Relaxed structures from a DFT study of the Σ31 (651)[-111] symmetric tilt grain boundary in bcc Nb

They can include metastable forms and reference structures, such as a clean host or a free molecule. Learned potentials proposed many of the starting structures, and made any amorphous part.

One form of the boundary (Nb62), relaxed in r2SCAN:
62
Lattice="2.8609 0 0 -0.9536 15.0176 0 0 0 26.161" pbc="T T T"
Nb 1.973 10.154 0.52
Nb 0.893 12.828 0.691
Nb 2.292 6.608 1.545
Nb 1.448 1.279 1.693
Nb 0.485 3.909 1.663
Nb 1.807 14.003 2.792
Nb -0.142 11.326 2.948
Nb 0.697 8.666 3.077
Nb 1.524 5.701 3.824
Nb 2.545 2.998 4.096
Nb 0.764 0.499 4.766
Nb 0.723 12.859 5.218
Nb 1.661 10.202 5.359
Nb -0.297 7.55 5.703
Nb 0.683 4.803 6.229
Nb 1.689 2.133 6.758
Nb 1.679 14.543 7.351
Nb -0.273 11.903 7.618
Nb 0.631 9.223 7.799
Nb 1.624 6.52 8.188
Nb -0.224 3.78 8.802
Nb 0.736 1.125 9.43
Nb 0.668 13.583 9.876
Nb 1.57 10.942 10.025
Nb -0.314 8.221 10.168
Nb 0.695 5.497 10.723
Nb 1.756 2.886 11.4
Nb 2.617 0.12 12.154
Nb -0.358 12.475 12.349
Nb 0.574 9.85 12.368
Nb 1.511 7.168 12.569
Nb -0.066 4.863 13.601
Nb 1.014 2.19 13.772
Nb -0.385 8.41 14.625
Nb 1.423 11.109 14.744
Nb 0.46 13.739 14.773
Nb 0.101 1.014 15.873
Nb 2.049 3.691 16.029
Nb 1.21 6.352 16.157
Nb 0.383 9.316 16.904
Nb -0.638 12.02 17.176
Nb 1.143 14.518 17.847
Nb 1.185 2.159 18.298
Nb 0.246 4.816 18.439
Nb 2.204 7.467 18.784
Nb 1.224 10.215 19.31
Nb 0.218 12.885 19.838
Nb 0.228 0.475 20.431
Nb 2.18 3.114 20.699
Nb 1.276 5.795 20.879
Nb 0.284 8.497 21.268
Nb 2.131 11.238 21.882
Nb 1.171 13.893 22.511
Nb 1.239 1.435 22.957
Nb 0.337 4.076 23.105
Nb 2.222 6.797 23.249
Nb 1.212 9.52 23.803
Nb 0.151 12.132 24.48
Nb -0.71 14.897 25.234
Nb 2.265 2.543 25.43
Nb 1.333 5.168 25.449
Nb 0.396 7.85 25.649

One form of the boundary (Nb62), relaxed in r2SCAN:
62
Lattice="2.8609 0 0 -0.9536 15.0176 0 0 0 26.1614" pbc="T T T"
Nb 2.138 9.668 0.402
Nb 1.199 12.325 0.542
Nb 0.296 14.976 0.887
Nb 0.27 2.706 1.413
Nb 2.125 5.376 1.942
Nb 1.181 7.984 2.535
Nb 0.272 10.624 2.802
Nb -0.632 13.304 2.983
Nb 2.191 0.989 3.372
Nb 1.178 3.729 3.986
Nb 0.217 6.384 4.614
Nb 2.192 8.944 5.06
Nb 1.29 11.585 5.209
Nb 0.314 14.306 5.353
Nb 0.259 2.012 5.907
Nb 2.058 4.624 6.584
Nb 1.197 7.389 7.336
Nb 0.357 10.052 7.533
Nb -0.575 12.677 7.552
Nb 2.303 0.341 7.753
Nb 1.02 2.647 8.784
Nb -0.06 5.32 8.956
Nb 0.384 14.116 9.81
Nb 1.438 11.417 9.927
Nb -0.46 8.787 9.956
Nb 0.853 6.495 11.058
Nb 1.766 3.818 11.212
Nb 2.605 1.157 11.341
Nb -0.383 13.21 12.088
Nb 0.638 10.506 12.36
Nb 1.719 8.008 13.032
Nb -0.23 5.349 13.482
Nb 0.708 2.692 13.623
Nb 1.611 0.041 13.967
Nb 1.637 12.311 14.493
Nb -0.218 9.641 15.023
Nb 0.726 7.033 15.616
Nb 1.635 4.394 15.883
Nb 2.539 1.713 16.063
Nb -0.283 14.029 16.452
Nb 0.73 11.289 17.066
Nb 1.69 8.633 17.694
Nb -0.285 6.073 18.14
Nb 0.617 3.433 18.289
Nb 1.593 0.712 18.433
Nb 1.649 13.006 18.987
Nb -0.151 10.394 19.664
Nb 0.71 7.629 20.417
Nb 2.482 2.341 20.633
Nb 1.55 4.966 20.614
Nb -0.396 14.676 20.834
Nb 0.887 12.371 21.865
Nb 1.967 9.697 22.036
Nb 1.523 0.901 22.89
Nb 0.469 3.6 23.008
Nb 2.367 6.231 23.037
Nb 1.054 8.523 24.139
Nb 0.142 11.2 24.293
Nb -0.698 13.86 24.421
Nb 2.291 1.808 25.169
Nb 1.269 4.512 25.44
Nb 0.189 7.01 26.112

One form of the boundary (Nb64), relaxed in r2SCAN:
64
Lattice="2.8609 0 0 -0.9536 15.0176 0 0 0 27.0187" pbc="T T T"
Nb 0.087 7.225 0.154
Nb 2.042 9.901 0.354
Nb 1.223 12.543 0.503
Nb 1.39 0.479 1.177
Nb 0.35 3.211 1.414
Nb 2.088 5.728 2.117
Nb 1.152 8.378 2.608
Nb 0.237 11.005 2.808
Nb -0.621 13.616 3.123
Nb 2.249 1.354 3.525
Nb 1.195 4.059 4.054
Nb 0.195 6.736 4.702
Nb 2.122 9.352 5.09
Nb 1.264 11.94 5.324
Nb 0.338 14.583 5.571
Nb 0.276 2.327 5.988
Nb 2.118 5.055 6.678
Nb 1.156 7.728 7.27
Nb 0.273 10.28 7.63
Nb -0.615 12.881 7.787
Nb 2.207 0.576 7.939
Nb 1.207 3.309 8.547
Nb 0.131 5.921 9.245
Nb 2.132 8.703 9.953
Nb 1.298 11.366 10.123
Nb 0.363 13.983 10.149
Nb 0.393 1.626 10.365
Nb 1.966 3.923 11.444
Nb 0.883 6.618 11.586
Nb 2.265 0.432 12.43
Nb 0.476 10.088 12.545
Nb -0.5 12.732 12.514
Nb 1.82 7.792 13.664
Nb -0.135 5.117 13.864
Nb 0.684 2.475 14.012
Nb 0.517 14.539 14.687
Nb 1.558 11.807 14.923
Nb -0.181 9.29 15.626
Nb 0.755 6.64 16.118
Nb 1.67 4.012 16.317
Nb 2.529 1.402 16.632
Nb -0.342 13.663 17.034
Nb 0.712 10.958 17.563
Nb 1.712 8.281 18.211
Nb -0.215 5.666 18.599
Nb 0.643 3.077 18.834
Nb 1.569 0.434 19.08
Nb 1.631 12.691 19.498
Nb -0.211 9.963 20.188
Nb 0.751 7.289 20.779
Nb 1.635 4.737 21.139
Nb 2.522 2.136 21.296
Nb -0.3 14.441 21.448
Nb 0.7 11.708 22.056
Nb 1.776 9.096 22.754
Nb -0.224 6.314 23.463
Nb 0.61 3.651 23.632
Nb 1.544 1.035 23.659
Nb 1.515 13.392 23.874
Nb -0.058 11.094 24.953
Nb 1.024 8.399 25.095
Nb -0.358 14.586 25.939
Nb 2.407 2.285 26.023
Nb 1.432 4.929 26.054

One form of the boundary (Nb60), relaxed in r2SCAN:
60
Lattice="2.8609 0 0 -0.9536 15.0176 0 0 0 25.3371" pbc="T T T"
Nb 1.172 14.316 0.335
Nb 1.125 2.035 0.893
Nb 0.13 4.787 1.037
Nb 2.072 7.422 1.274
Nb 1.187 9.959 1.763
Nb 0.249 12.621 2.278
Nb 0.21 0.289 2.874
Nb 2.088 3.038 3.211
Nb 1.128 5.761 3.446
Nb 0.206 8.38 3.918
Nb 2.133 10.992 4.37
Nb 1.201 13.691 4.881
Nb 1.205 1.315 5.357
Nb 0.22 4.035 5.542
Nb 2.136 6.717 5.969
Nb 1.11 9.223 6.562
Nb 0.13 11.899 6.807
Nb -0.689 14.824 7.571
Nb 2.245 2.482 7.768
Nb 1.314 5.162 7.934
Nb 0.026 7.47 8.993
Nb 1.931 10.097 8.996
Nb 0.899 12.781 9.107
Nb 0.425 3.993 10.035
Nb 1.515 1.306 10.163
Nb 1.833 14.014 11.176
Nb 0.851 8.711 11.418
Nb -0.093 11.342 11.365
Nb 1.696 6.064 11.672
Nb 2.536 3.314 12.39
Nb 0.735 0.702 13.003
Nb 0.782 12.983 13.562
Nb 1.777 10.23 13.706
Nb -0.165 7.596 13.943
Nb 0.721 5.058 14.432
Nb 1.659 2.397 14.947
Nb 1.697 14.729 15.542
Nb -0.181 11.979 15.879
Nb 0.78 9.256 16.114
Nb 1.702 6.638 16.587
Nb -0.225 4.025 17.039
Nb 0.706 1.327 17.549
Nb 0.702 13.703 18.025
Nb 1.688 10.983 18.21
Nb -0.229 8.301 18.638
Nb 0.798 5.795 19.23
Nb 1.777 3.119 19.475
Nb 2.596 0.194 20.24
Nb -0.338 12.536 20.437
Nb 0.593 9.856 20.603
Nb -0.024 4.92 21.665
Nb 1.881 7.548 21.662
Nb 1.008 2.237 21.776
Nb 1.482 11.025 22.703
Nb 0.392 13.711 22.832
Nb 0.074 1.004 23.845
Nb 2 3.676 24.033
Nb 1.056 6.306 24.086
Nb 0.211 8.953 24.341
Nb -0.628 11.704 25.059

One form of the boundary (Nb58), relaxed in r2SCAN:
{"group": "P2_1", "cell": {"a": 2.861, "b": 24.491, "c": 15.048, "beta": 93.63}, "sites": [["Nb", "2a", 0.0088, 0.4667, 0.9108], ["Nb", "2a", 0.0152, 0.2211, 0.4262], ["Nb", "2a", 0.0202, 0.6531, 0.8603], ["Nb", "2a", 0.0371, 0.7726, 0.0835], ["Nb", "2a", 0.0475, 0.0369, 0.3906], ["Nb", "2a", 0.0868, 0.8612, 0.3416], ["Nb", "2a", 0.0945, 0.9103, 0.6299], ["Nb", "2a", 0.1164, 0.5814, 0.1493], ["Nb", "2a", 0.1321, 0.1006, 0.6765], ["Nb", "2a", 0.1365, 0.3803, 0.1868], ["Nb", "2a", 0.2304, 0.7116, 0.3964], ["Nb", "2a", 0.238, 0.5149, 0.4281], ["Nb", "2a", 0.2531, 0.9759, 0.9152], ["Nb", "2a", 0.2627, 0.2767, 0.7384], ["Nb", "2a", 0.2836, 0.1727, 0.9705], ["Nb", "2a", 0.2923, 0.231, 0.2467], ["Nb", "2a", 0.3022, 0.4579, 0.7276], ["Nb", "2a", 0.3039, 0.319, 0.5056], ["Nb", "2a", 0.3075, 0.6335, 0.6782], ["Nb", "2a", 0.3134, 0.7722, 0.9092], ["Nb", "2a", 0.349, 0.0527, 0.2054], ["Nb", "2a", 0.3607, 0.8695, 0.1637], ["Nb", "2a", 0.3685, 0.3725, 0.0103], ["Nb", "2a", 0.3707, 0.8147, 0.6726], ["Nb", "2a", 0.3742, 0.5686, 0.9742], ["Nb", "2a", 0.3938, 0.1211, 0.5036], ["Nb", "2a", 0.4038, 0.9353, 0.4561], ["Nb", "2a", 0.4511, 0.6822, 0.2067], ["Nb", "2a", 0.499, 0.9924, 0.7464]]}

The cleaved cell (Nb64, net moment 0.5 μB), relaxed in r2SCAN:
64
Lattice="2.8609 0 0 -0.9536 15.0176 0 0 0 40.0187" pbc="T T F"
Nb 1.775 7.522 7.03
Nb -0.189 5.023 7.361
Nb 0.646 2.419 7.721
Nb 0.647 14.718 8.039
Nb 1.613 12.067 8.367
Nb -0.158 9.335 8.818
Nb 0.791 6.704 9.425
Nb 1.67 4.051 9.807
Nb 2.572 1.395 10.068
Nb -0.282 13.696 10.388
Nb 0.715 11.005 10.823
Nb 1.717 8.372 11.474
Nb -0.2 5.767 11.961
Nb 0.68 3.14 12.275
Nb 1.593 0.434 12.492
Nb 1.668 12.709 12.854
Nb -0.194 10.004 13.48
Nb 0.766 7.353 14.1
Nb 1.631 4.812 14.521
Nb 2.541 2.176 14.681
Nb -0.291 14.446 14.822
Nb 0.718 11.708 15.396
Nb 1.777 9.109 16.081
Nb -0.222 6.352 16.825
Nb 1.552 1.07 17.023
Nb 0.613 3.693 17.003
Nb 1.544 13.413 17.208
Nb -0.063 11.117 18.275
Nb 1.028 8.436 18.439
Nb -0.373 14.619 19.283
Nb 2.395 2.307 19.403
Nb 1.432 4.943 19.439
Nb 0.104 7.251 20.519
Nb 2.035 9.93 20.694
Nb 1.196 12.575 20.848
Nb 1.355 0.478 21.565
Nb 0.351 3.18 21.821
Nb 2.137 5.703 22.472
Nb 1.173 8.391 22.944
Nb 0.21 11.063 23.134
Nb -0.673 13.667 23.519
Nb 2.211 1.334 23.969
Nb 1.225 3.996 24.44
Nb 0.242 6.669 25
Nb 2.135 9.38 25.343
Nb 1.215 12.056 25.648
Nb 0.29 14.679 26.063
Nb 0.276 2.323 26.526
Nb 2.173 4.96 27.03
Nb 1.192 7.635 27.444
Nb 0.255 10.339 27.768
Nb -0.665 13.022 28.151
Nb 2.167 0.665 28.582
Nb 1.191 3.282 29.148
Nb 0.241 5.93 29.546
Nb 2.148 8.614 29.92
Nb 1.222 11.284 30.246
Nb 0.305 13.964 30.626
Nb 0.291 1.609 31.202
Nb 2.097 4.326 31.612
Nb 1.201 6.934 31.935
Nb 0.222 9.64 32.288
Nb -0.664 12.267 32.679
Nb 1.265 14.779 32.989
